Relaxed structures from a DFT study of a regular O atom near the interface of amorphous Al2O3 on amorphous InGa3Zn2O8

They can include metastable forms and reference structures, such as a clean host or a free molecule. Learned potentials proposed many of the starting structures, and made any amorphous part.

A reaction's end (Al52Ga30HIn10O158Zn20, charge +1), relaxed in r2SCAN:
271
Lattice="11 0 0 0 11 0 0 0 25.3497" pbc="T T T"
Ga 8.37 3.901 0.235
O 7.88 9.381 0.226
O 0.288 9.907 0.287
In 2.517 3.904 0.44
Zn 7.58 0.336 0.715
Zn 3.614 0.678 0.68
O 5.626 7.191 0.742
Ga 9.593 9.089 0.934
Ga 5.548 5.23 0.959
Ga 3.432 7.336 1.006
O 5.799 3.188 1.213
O 3.691 5.468 1.164
O 8.951 5.46 1.16
In 10.981 6.189 1.241
O 1.514 7.725 1.198
O 8.972 2.817 1.625
O 2.995 2.289 1.673
Zn 10.917 2.871 1.696
O 3.288 10.112 1.73
O 0.366 0.992 1.77
Zn 1.442 9.699 1.909
O 8.987 10.554 2.142
O 6.273 0.342 2.167
O 0.788 4.465 2.313
O 9.866 7.791 2.33
Ga 6.028 2.08 2.619
O 6.016 5.494 2.796
Zn 8.305 6.394 2.772
O 3.932 7.825 2.771
O 7.264 7.992 3.108
Ga 10.293 0.378 3.158
Zn 8.664 3.661 3.289
Ga 5.624 7.276 3.297
Ga 2.808 1.999 3.449
Ga 3.847 9.868 3.449
In 7.285 10.008 3.46
O 0.369 9.825 3.607
O 4.636 2.525 3.862
Zn 4.769 4.559 3.885
O 0.956 6.722 3.873
O 7.258 2.424 3.961
Ga 10.706 8.063 3.966
O 2.844 0.339 4.138
Ga 1.261 4.821 4.063
O 9.991 1.844 4.288
O 8.717 5.227 4.316
Zn 2.807 7.133 4.309
O 5.417 9.795 4.395
O 1.734 2.945 4.561
O 3.106 5.202 4.658
O 8.635 10.666 4.946
O 2.954 8.908 5.033
O 5.163 7.226 5.131
Zn 1.593 10.32 5.133
Ga 8.303 1.509 5.232
Ga 5.487 2.436 5.556
O 5.898 4.248 5.615
O 10.041 7.981 5.651
Zn 10.691 2.917 5.829
O 0.514 4.702 5.811
Ga 4.635 8.861 5.953
O 6.66 1.164 6.173
In 7.804 4.984 6.217
Zn 4.806 5.854 6.363
O 8.754 2.866 6.514
In 2.436 3.838 6.488
Zn 10.727 6.3 6.607
O 4.03 2.405 6.715
In 9.09 9.541 6.687
O 0.544 10.266 6.704
O 4.539 10.452 6.992
O 7.06 9.135 7.204
O 0.926 2.451 7.408
Ga 6.316 10.802 7.418
O 9.165 5.739 7.526
O 1.3 7.017 7.529
O 6.304 6.002 7.636
Zn 1.485 0.595 7.708
O 3.646 5.056 7.691
O 4.207 8.043 7.732
Ga 0.823 8.72 7.785
O 8.761 0.228 8.082
Ga 4.4 1.887 8.431
In 7.981 2.216 8.477
O 10.071 8.839 8.485
Zn 2.904 6.687 8.639
Ga 3.835 9.763 8.643
O 6.08 1.155 8.737
In 6.155 7.808 8.752
O 3.088 0.707 8.859
Ga 5.386 4.809 8.89
O 2.02 9.443 8.931
O 7.068 3.989 9.102
Ga 0.306 2.717 9.159
Zn 8.738 5.101 9.279
O 9.602 3.206 9.551
O 4.426 3.274 9.644
O 5.452 9.682 9.623
O 0.192 0.855 9.665
O 1.528 3.935 9.804
O 4.724 6.305 9.847
Ga 9.539 10.918 9.77
Ga 9.453 7.888 9.926
O 7.709 7.351 10.066
Zn 1.836 10.991 10.316
O 10.029 6.225 10.403
Zn 6.26 0.22 10.574
O 8.181 0.983 10.59
O 2.18 6.824 10.736
Ga 2.983 3.267 10.772
O 9.804 9.465 10.985
In 0.693 5.349 11.226
O 2.94 9.807 11.316
O 2.384 1.676 11.47
Ga 4.121 6.231 11.593
In 9.149 2.568 11.682
Zn 7.786 6.332 11.789
Ga 2.175 8.301 11.91
O 5.302 0.99 12.094
O -0.001 3.489 12.111
O 3.334 4.551 12.059
O 8.24 4.447 12.174
O 5.872 6.027 12.327
Zn 3.624 0.182 12.487
H 5.972 5.086 12.576
O 10.268 1.006 12.837
Ga 1.033 1.546 12.779
Ga 9.898 9.162 12.824
O 3.577 7.506 12.878
O 8.463 7.891 12.958
O 0.624 8.338 13.031
O 0.575 5.673 13.334
Ga 6.197 1.798 13.442
O 1.944 0.053 13.497
O 5.983 3.647 13.634
O 8.034 2.098 13.677
Zn 4.066 4.07 13.754
Al 7.884 4.042 13.856
Al 0.174 4.058 13.888
O 6.7 10.25 13.941
O 1.401 2.775 14.047
Ga 7.215 8.543 14.126
Al 0.672 7.081 14.338
O 9.668 9.998 14.457
Ga 9.456 0.945 14.617
O 9.557 3.978 14.632
Al 3.804 7.515 14.655
O 7.538 5.598 14.767
O 4.225 5.72 14.972
O 5.777 7.628 15.011
O 3.397 9.281 15.083
Al 2.05 10.496 15.128
O 5.554 1.438 15.201
O 2.147 6.861 15.231
O 10.306 7.322 15.43
O 3.329 3.46 15.533
Al 6.523 10.979 15.51
Al 5.909 5.778 15.553
Al 1.547 2.524 15.824
Al 2.576 5.179 15.845
Al 8.739 6.495 15.801
O 10.602 1.904 15.911
O 0.882 4.325 15.854
O 8.125 8.271 15.929
O 8.168 0.384 16.031
O 2.38 0.966 16.047
Al 9.985 9.055 16.005
O 0.721 9.695 16.023
Al 4.823 2.751 16.214
Al 9.87 3.557 16.408
O 5.872 4.164 16.473
O 5.751 9.825 16.55
Al 4.09 9.376 16.714
Al 6.421 8.165 16.834
O 9.063 5.178 16.948
O 8.162 2.89 16.996
O 6.806 6.378 17.131
O 4.308 7.697 17.14
Al 7.381 4.439 17.385
Al 8.089 1.252 17.571
O 2.705 5.354 17.591
O 4.407 1.993 17.705
O 2.973 10.214 17.652
O 1.668 2.599 17.769
Al 1.233 9.657 17.753
Al 2.795 1.048 17.929
O 10.257 9.147 18.04
O 10.435 3.486 18.201
Al 3.019 7.014 18.169
O 1.526 7.983 18.19
O 6.629 0.626 18.332
Al 1.341 4.366 18.348
O 6.961 8.536 18.48
O 1.006 0.236 18.575
O 9.485 0.858 18.555
Al 0.049 1.832 18.55
O 0.251 5.743 18.561
Al 9.594 5.072 18.946
Al 10.893 7.44 18.933
Al 7.382 6.842 18.966
O 9.131 6.893 19.041
O 7.619 4.826 19.095
Al 5.238 1.576 19.244
Al 6.484 10.073 19.409
Al 9.569 10.261 19.355
O 3.501 0.943 19.685
O 4.835 9.366 19.67
O 3.56 6.82 19.808
O 6.084 2.931 20.138
O 2.002 4.268 20.076
O 6.062 6.458 20.092
O 8.076 10.089 20.231
O 0.606 1.916 20.253
Al 1.109 0.165 20.481
Al 6.243 4.718 20.55
O 5.833 0.482 20.634
O 2.213 9.747 20.585
O 9.897 4.732 20.67
O 0.315 7.508 20.652
Al 5.02 7.849 20.664
Al 3.886 10.476 20.695
O 10.569 10.318 20.767
Al 3.048 5.515 20.851
Al 1.418 3.053 21.26
O 4.476 4.615 21.401
Al 6.685 1.834 21.503
Al 0.149 5.85 21.546
Al 1.841 8.167 21.544
O 6.374 8.598 21.616
O 3.702 8.224 21.903
Al 7.723 9.591 21.907
O 8.365 2.365 21.977
O 7.293 4.901 22.039
O 1.902 6.267 21.952
Al 8.983 4.237 22.151
O 1.123 0.413 22.274
O 2.79 2.467 22.267
O 0.504 3.996 22.4
O 4.024 10.946 22.492
Al 10.739 10.191 22.599
Al 4.232 3.411 22.684
O 9.211 9.072 22.724
O 9.873 6.056 22.762
O 7.213 0.121 22.856
O 5.727 2.481 22.854
O 0.923 8.839 23.041
Al 2.589 0.838 23.057
O 5.093 6.399 23.434
Al 8.556 1.383 23.472
Al 6.669 5.778 23.459
Al 4.304 7.92 23.505
Al 5.482 10.814 23.539
Al 9.334 7.488 23.559
O 10.053 0.491 23.877
O 9.335 3.783 23.95
Al 0.101 3.977 24.082
O 7.668 7.123 24.056
O 5.476 9.153 24.158
O 4.116 3.504 24.441
O 2.969 8.025 24.649
O 2.167 0.563 24.707
Al 5.774 2.611 24.778
O 6.702 4.583 24.833
Al 1.141 8.399 24.79
O 5.186 0.881 24.905
O 7.603 1.931 24.874
O 0.983 5.182 24.997
O 10.353 7.711 24.995
O 0.567 2.607 25.096
Al 6.666 8.204 25.086
Al 0.46 0.761 25.244

A reaction's end (Al52Ga30HIn10O158Zn20, charge +1), relaxed in r2SCAN:
271
Lattice="11 0 0 0 11 0 0 0 25.3497" pbc="T T T"
Ga 8.359 3.898 0.231
O 7.87 9.376 0.233
O 0.28 9.909 0.291
In 2.513 3.91 0.43
Zn 7.564 0.323 0.706
Zn 3.6 0.685 0.676
O 5.625 7.203 0.761
Ga 5.544 5.235 0.947
Ga 9.588 9.088 0.934
Ga 3.427 7.344 1
O 5.795 3.188 1.205
O 3.687 5.475 1.161
O 8.948 5.458 1.156
In 10.977 6.191 1.238
O 1.511 7.729 1.197
O 8.97 2.814 1.619
O 2.987 2.298 1.67
Zn 10.919 2.875 1.694
O 3.292 10.12 1.733
O 0.367 0.995 1.767
Zn 1.446 9.706 1.901
O 8.989 10.552 2.146
O 6.277 0.339 2.176
O 0.781 4.471 2.323
O 9.873 7.792 2.338
Ga 6.041 2.082 2.607
O 6.02 5.496 2.787
Zn 8.31 6.402 2.763
O 3.929 7.836 2.77
O 7.269 7.994 3.124
Ga 10.299 0.379 3.154
Zn 8.673 3.672 3.274
Ga 5.626 7.28 3.275
Ga 2.817 2.007 3.446
Ga 3.86 9.876 3.448
In 7.296 10.01 3.47
O 0.384 9.832 3.607
O 4.647 2.534 3.847
Zn 4.776 4.563 3.873
O 0.977 6.726 3.882
O 7.266 2.431 3.959
Ga 10.728 8.068 3.965
O 2.867 0.349 4.141
Ga 1.272 4.826 4.067
O 10.016 1.85 4.285
O 8.738 5.234 4.301
Zn 2.826 7.14 4.318
O 5.425 9.807 4.409
O 1.75 2.949 4.569
O 3.124 5.203 4.674
O 8.662 10.671 4.947
O 2.962 8.917 5.048
O 5.155 7.234 5.12
Zn 1.607 10.338 5.125
Ga 8.333 1.517 5.22
Ga 5.522 2.444 5.525
O 5.917 4.256 5.603
O 10.099 8.006 5.666
Zn 10.72 2.927 5.837
O 0.549 4.71 5.825
Ga 4.639 8.862 5.956
O 6.683 1.163 6.15
In 7.832 4.987 6.198
Zn 4.83 5.857 6.353
O 8.782 2.869 6.503
In 2.474 3.853 6.487
Zn 10.774 6.319 6.617
O 4.063 2.409 6.694
In 9.155 9.569 6.697
O 0.603 10.292 6.723
O 4.576 10.443 7.02
O 7.125 9.145 7.219
O 0.971 2.481 7.44
Ga 6.366 10.8 7.386
O 9.204 5.732 7.49
O 1.349 7.028 7.548
O 6.339 6.006 7.603
Zn 1.528 0.622 7.73
O 3.69 5.066 7.722
O 4.251 8.031 7.761
Ga 0.884 8.738 7.79
O 8.835 0.254 8.081
Ga 4.461 1.853 8.385
In 8.034 2.227 8.476
O 10.142 8.883 8.497
O 6.134 1.132 8.72
Zn 2.947 6.694 8.67
In 6.222 7.803 8.746
Ga 3.892 9.747 8.675
O 3.13 0.722 8.884
Ga 5.436 4.81 8.858
O 2.077 9.436 8.963
O 7.108 3.993 9.077
Ga 0.344 2.733 9.189
Zn 8.752 5.17 9.258
O 9.645 3.244 9.545
O 4.497 3.239 9.611
O 0.248 0.867 9.696
O 5.497 9.653 9.667
O 1.607 3.942 9.846
Ga 9.581 10.937 9.786
O 4.897 6.281 9.911
O 7.83 7.237 9.944
Ga 9.529 7.915 9.927
O 10.169 6.262 10.315
Zn 1.893 10.976 10.339
Zn 6.298 0.226 10.573
O 8.21 1.017 10.572
Ga 3.049 3.187 10.704
O 2.356 6.816 10.784
O 9.773 9.48 11.004
In 0.743 5.385 11.209
O 2.999 9.784 11.35
O 2.423 1.681 11.508
Ga 4.34 6.591 11.647
In 9.159 2.614 11.672
Zn 7.763 6.335 11.745
H 4.848 4.18 11.829
O 5.295 1.038 12.049
O 3.919 4.479 11.955
Ga 2.176 8.315 11.974
O 10.986 3.559 12.087
O 8.187 4.494 12.113
O 6.007 7.026 12.333
Zn 3.675 0.145 12.546
O 10.275 1.057 12.815
Ga 1.055 1.5 12.805
Ga 9.814 9.11 12.858
O 8.456 7.848 12.968
O 0.589 8.3 12.98
O 3.468 7.492 13.059
O 0.806 5.624 13.31
Ga 6.189 1.847 13.403
O 1.957 0.017 13.511
Ga 6.7 8.285 13.534
O 8.026 2.138 13.62
O 5.969 3.681 13.56
Al 7.834 4.106 13.805
O 6.553 10.083 13.781
Al 0.188 4.064 13.867
Zn 4.112 4.108 13.9
O 1.423 2.778 14.02
Al 0.735 7.058 14.288
O 9.713 10.023 14.447
Ga 9.443 0.944 14.583
O 9.543 4.064 14.573
O 7.478 5.613 14.766
Al 3.756 7.531 14.891
O 4.195 5.715 15.037
O 5.524 1.39 15.126
O 5.776 7.628 15.093
O 3.416 9.336 15.126
Al 2.038 10.48 15.166
O 2.096 6.854 15.333
O 10.343 7.28 15.302
Al 6.482 10.864 15.335
O 3.308 3.44 15.565
Al 5.881 5.811 15.635
Al 8.783 6.492 15.695
O 10.569 1.933 15.845
Al 1.505 2.516 15.818
O 0.841 4.309 15.82
O 8.08 0.389 15.913
Al 2.521 5.162 15.885
Al 9.98 8.994 15.956
O 0.708 9.659 16.045
O 2.332 0.965 16.056
O 8.297 8.214 16.086
Al 4.819 2.696 16.21
Al 9.844 3.586 16.37
O 5.859 4.128 16.456
O 5.78 9.812 16.532
Al 6.639 8.226 16.748
Al 4.114 9.381 16.78
O 8.154 2.883 16.946
O 9.031 5.199 16.912
O 4.093 7.655 17.011
O 6.722 6.382 17.179
Al 7.374 4.433 17.362
Al 8.04 1.225 17.486
O 2.639 5.31 17.624
O 4.381 1.952 17.695
O 2.947 10.213 17.671
O 1.621 2.596 17.767
Al 1.195 9.637 17.785
Al 2.75 1.04 17.939
O 10.266 9.136 18.106
O 10.399 3.491 18.185
Al 2.929 6.986 18.162
O 1.474 7.972 18.245
O 6.614 0.631 18.337
Al 1.28 4.348 18.388
O 9.449 0.838 18.481
Al 0.003 1.83 18.547
O 6.935 8.549 18.473
O 0.98 0.241 18.581
O 0.206 5.743 18.595
Al 7.334 6.845 18.942
Al 9.548 5.073 18.963
Al 10.833 7.45 18.968
O 7.598 4.789 19.082
O 9.079 6.878 19.086
Al 5.216 1.566 19.24
Al 9.545 10.27 19.349
Al 6.464 10.073 19.4
O 4.802 9.365 19.637
O 3.466 0.951 19.695
O 3.546 6.806 19.782
O 6.051 2.919 20.145
O 1.978 4.257 20.092
O 6.045 6.449 20.096
O 8.053 10.104 20.231
O 0.562 1.925 20.252
Al 1.083 0.173 20.481
Al 6.229 4.708 20.538
O 5.795 0.467 20.633
Al 4.993 7.845 20.634
O 2.184 9.75 20.592
O 9.874 4.712 20.683
O 0.268 7.509 20.688
Al 3.863 10.475 20.687
Al 3.032 5.512 20.843
O 10.534 10.347 20.773
Al 1.397 3.04 21.269
O 4.46 4.617 21.405
Al 6.662 1.818 21.498
Al 1.811 8.165 21.542
Al 0.129 5.84 21.553
O 6.339 8.609 21.595
O 1.886 6.267 21.943
O 3.682 8.212 21.886
Al 7.701 9.586 21.896
O 8.341 2.357 21.974
O 7.272 4.892 22.037
Al 8.956 4.22 22.151
O 1.101 0.427 22.275
O 2.777 2.461 22.271
O 0.498 3.995 22.408
O 4.003 10.933 22.493
Al 10.716 10.196 22.595
Al 4.218 3.407 22.678
O 9.189 9.07 22.723
O 9.861 6.041 22.782
O 7.194 0.119 22.851
O 5.709 2.469 22.854
O 0.906 8.849 23.044
Al 2.573 0.832 23.054
Al 8.539 1.381 23.47
Al 6.655 5.78 23.451
O 5.08 6.404 23.46
Al 4.29 7.925 23.489
Al 5.465 10.812 23.532
Al 9.323 7.487 23.556
O 10.035 0.49 23.883
O 9.32 3.763 23.948
O 7.654 7.125 24.049
Al 0.085 3.979 24.083
O 5.465 9.151 24.151
O 4.109 3.504 24.438
O 2.961 8.034 24.644
O 2.154 0.561 24.706
Al 5.762 2.603 24.773
O 6.696 4.589 24.83
Al 1.131 8.405 24.787
O 5.175 0.874 24.907
O 7.587 1.925 24.874
O 0.973 5.181 25
O 10.342 7.714 24.997
O 0.559 2.61 25.096
Al 6.654 8.204 25.079
Al 0.448 0.764 25.241

A reaction's end (Al52Ga30HIn10O158Zn20, charge +1), relaxed in HSE06:
271
Lattice="11 0 0 0 11 0 0 0 25.3497" pbc="T T T"
Ga 8.366 3.94 0.22
O 7.867 9.364 0.219
O 0.275 9.901 0.28
In 2.531 3.898 0.4
Zn 7.529 0.302 0.697
Zn 3.586 0.684 0.671
O 5.604 7.194 0.684
Ga 5.541 5.241 0.937
Ga 9.582 9.085 0.925
Ga 3.445 7.335 0.972
O 3.686 5.466 1.117
O 8.946 5.496 1.136
O 5.796 3.187 1.194
In 10.977 6.193 1.228
O 1.516 7.716 1.169
O 8.979 2.863 1.597
O 0.342 1 1.735
O 2.969 2.308 1.669
Zn 10.929 2.886 1.655
O 3.278 10.131 1.751
Zn 1.439 9.683 1.887
O 8.977 10.54 2.146
O 6.28 0.353 2.194
O 0.735 4.49 2.341
O 9.877 7.799 2.327
Ga 6.046 2.098 2.61
O 3.935 7.823 2.741
O 5.991 5.52 2.771
Zn 8.304 6.421 2.756
Ga 10.29 0.388 3.124
O 7.246 8.008 3.092
Zn 8.671 3.682 3.268
Ga 5.614 7.294 3.308
Ga 2.821 2.023 3.451
Ga 3.853 9.896 3.457
In 7.288 10.011 3.471
O 0.37 9.842 3.59
O 4.651 2.549 3.849
O 7.277 2.448 3.942
Zn 4.772 4.582 3.886
O 0.951 6.741 3.897
Ga 10.707 8.085 3.964
O 2.868 0.369 4.15
Ga 1.258 4.834 4.072
O 10.004 1.826 4.288
O 8.696 5.248 4.297
Zn 2.809 7.144 4.273
O 5.419 9.767 4.393
O 1.756 2.965 4.57
O 3.105 5.216 4.662
O 2.955 8.92 5.01
O 8.606 10.671 4.97
O 5.14 7.221 5.135
Zn 1.592 10.332 5.106
Ga 8.307 1.52 5.21
Ga 5.48 2.462 5.548
O 5.905 4.265 5.609
O 10.054 8.035 5.653
Zn 10.705 2.918 5.845
O 0.528 4.707 5.82
Ga 4.609 8.847 5.951
O 6.644 1.175 6.125
In 7.812 4.984 6.191
Zn 4.812 5.859 6.396
O 8.756 2.862 6.5
In 2.446 3.871 6.497
Zn 10.752 6.337 6.595
O 4.044 2.441 6.728
In 9.116 9.578 6.714
O 0.603 10.303 6.715
O 4.544 10.432 6.99
O 7.103 9.175 7.25
O 0.957 2.483 7.445
Ga 6.314 10.819 7.359
O 9.183 5.725 7.467
O 1.307 7.06 7.536
O 6.316 6.001 7.644
Zn 1.536 0.63 7.721
O 3.638 5.081 7.729
O 4.229 8.034 7.76
Ga 0.857 8.764 7.799
O 8.845 0.271 8.106
Ga 4.441 1.907 8.431
In 8.032 2.23 8.476
O 10.115 8.881 8.504
O 6.121 1.153 8.698
Zn 2.895 6.703 8.683
Ga 3.871 9.761 8.655
In 6.181 7.811 8.764
O 3.141 0.726 8.871
Ga 5.433 4.825 8.921
O 2.059 9.481 8.942
O 7.111 3.989 9.097
Ga 0.354 2.737 9.202
Zn 8.761 5.159 9.236
O 9.642 3.231 9.55
O 4.48 3.281 9.646
O 5.468 9.668 9.646
O 0.237 0.886 9.733
Ga 9.581 10.946 9.804
O 1.58 3.947 9.861
O 4.865 6.288 9.949
Ga 9.503 7.914 9.935
O 7.793 7.275 9.959
Zn 1.909 0.027 10.333
O 10.094 6.251 10.387
Zn 6.296 0.225 10.534
O 8.212 1.022 10.603
O 2.227 6.88 10.714
Ga 3.063 3.323 10.802
O 9.755 9.479 11.016
In 0.751 5.408 11.208
O 2.957 9.808 11.358
O 2.434 1.735 11.521
In 9.173 2.622 11.659
Zn 7.763 6.343 11.743
Ga 4.315 6.413 11.718
Ga 2.176 8.306 11.942
O 5.322 1.004 12.046
O 3.571 4.635 12.022
O 10.962 3.588 12.106
O 8.091 4.446 12.149
O 5.992 6.937 12.396
Zn 3.657 0.164 12.521
H 5.97 4.003 12.549
Ga 1.075 1.526 12.816
O 10.279 1.117 12.871
Ga 9.818 9.086 12.867
O 3.456 7.484 13.032
O 8.438 7.852 12.978
O 0.595 8.318 12.997
O 0.767 5.653 13.316
Ga 6.228 1.743 13.4
O 5.851 3.649 13.443
O 1.966 0.054 13.541
Ga 6.678 8.27 13.528
O 8.003 2.192 13.674
Zn 3.838 4.095 13.798
O 6.556 10.08 13.81
Al 0.228 4.08 13.863
Al 7.988 4.087 13.866
O 1.463 2.811 14.027
Al 0.735 7.075 14.297
O 9.716 10.017 14.454
Ga 9.49 0.931 14.625
O 9.614 4.061 14.606
O 7.5 5.558 14.781
Al 3.747 7.509 14.855
O 4.191 5.692 15.014
O 5.553 1.403 15.117
O 5.782 7.605 15.096
O 3.417 9.312 15.125
Al 2.054 10.478 15.179
O 2.099 6.843 15.337
O 10.337 7.282 15.313
Al 6.498 10.851 15.368
O 3.319 3.438 15.574
Al 5.874 5.789 15.61
Al 8.778 6.498 15.728
Al 1.53 2.521 15.834
O 8.095 0.4 15.92
O 10.605 1.933 15.866
O 0.869 4.305 15.856
Al 2.538 5.169 15.912
Al 9.985 8.989 15.961
O 0.712 9.66 16.045
O 2.353 0.969 16.062
O 8.294 8.212 16.101
Al 4.818 2.692 16.208
Al 9.896 3.587 16.401
O 5.891 4.099 16.4
O 5.778 9.793 16.539
Al 6.627 8.2 16.755
Al 4.114 9.35 16.776
O 9.058 5.193 16.918
O 8.189 2.884 16.95
O 4.11 7.632 17.025
O 6.741 6.349 17.156
Al 7.393 4.432 17.34
Al 8.056 1.23 17.498
O 2.655 5.306 17.645
O 2.946 10.201 17.646
O 4.403 1.942 17.691
O 1.642 2.587 17.78
Al 1.201 9.629 17.781
Al 2.768 1.028 17.938
O 10.277 9.129 18.1
O 10.428 3.488 18.201
Al 2.938 6.984 18.173
O 1.482 7.966 18.247
O 6.633 0.612 18.333
Al 1.288 4.343 18.393
O 9.473 0.84 18.473
Al 0.03 1.822 18.545
O 6.92 8.51 18.478
O 0.992 0.23 18.581
O 0.214 5.739 18.598
Al 7.339 6.815 18.945
Al 9.557 5.071 18.965
Al 10.841 7.442 18.969
O 7.601 4.784 19.066
O 9.086 6.869 19.079
Al 5.238 1.537 19.235
Al 9.568 10.273 19.337
Al 6.469 10.036 19.422
O 4.79 9.355 19.611
O 3.489 0.928 19.681
O 3.555 6.797 19.79
O 6.068 2.898 20.141
O 1.979 4.257 20.098
O 6.047 6.425 20.095
O 0.581 1.915 20.249
O 8.078 10.103 20.205
Al 1.089 0.165 20.479
Al 6.229 4.686 20.539
O 5.814 0.448 20.626
Al 4.998 7.836 20.615
O 2.182 9.743 20.585
O 9.876 4.708 20.682
O 0.276 7.497 20.685
Al 3.862 10.45 20.679
Al 3.041 5.503 20.848
O 10.542 10.342 20.767
Al 1.402 3.036 21.267
O 4.461 4.586 21.394
Al 6.679 1.798 21.493
Al 0.139 5.83 21.548
Al 1.815 8.159 21.536
O 6.358 8.64 21.513
O 1.897 6.268 21.939
O 3.69 8.232 21.867
Al 7.718 9.595 21.872
O 8.35 2.354 21.973
O 7.275 4.878 22.031
Al 8.96 4.218 22.149
O 1.102 0.416 22.268
O 2.775 2.449 22.266
O 0.506 3.998 22.4
O 4.004 10.937 22.477
Al 10.72 10.191 22.588
Al 4.229 3.374 22.663
O 9.193 9.067 22.706
O 7.205 0.121 22.828
O 5.714 2.436 22.846
O 9.87 6.036 22.774
Al 2.573 0.821 23.044
O 0.906 8.842 23.034
Al 6.654 5.779 23.434
O 5.09 6.419 23.381
Al 8.543 1.383 23.467
Al 9.332 7.485 23.54
Al 4.293 7.933 23.47
Al 5.471 10.827 23.506
O 10.037 0.485 23.868
O 9.324 3.764 23.941
O 7.657 7.127 24.012
Al 0.088 3.972 24.072
O 5.483 9.157 24.101
O 4.12 3.484 24.419
O 2.969 8.04 24.627
O 2.152 0.55 24.693
Al 5.771 2.586 24.77
O 6.697 4.6 24.822
Al 1.131 8.402 24.777
O 5.176 0.858 24.903
O 7.584 1.907 24.866
O 0.972 5.154 25.011
O 10.344 7.714 24.982
Al 6.655 8.202 25.041
O 0.569 2.598 25.067
Al 0.445 0.756 25.222
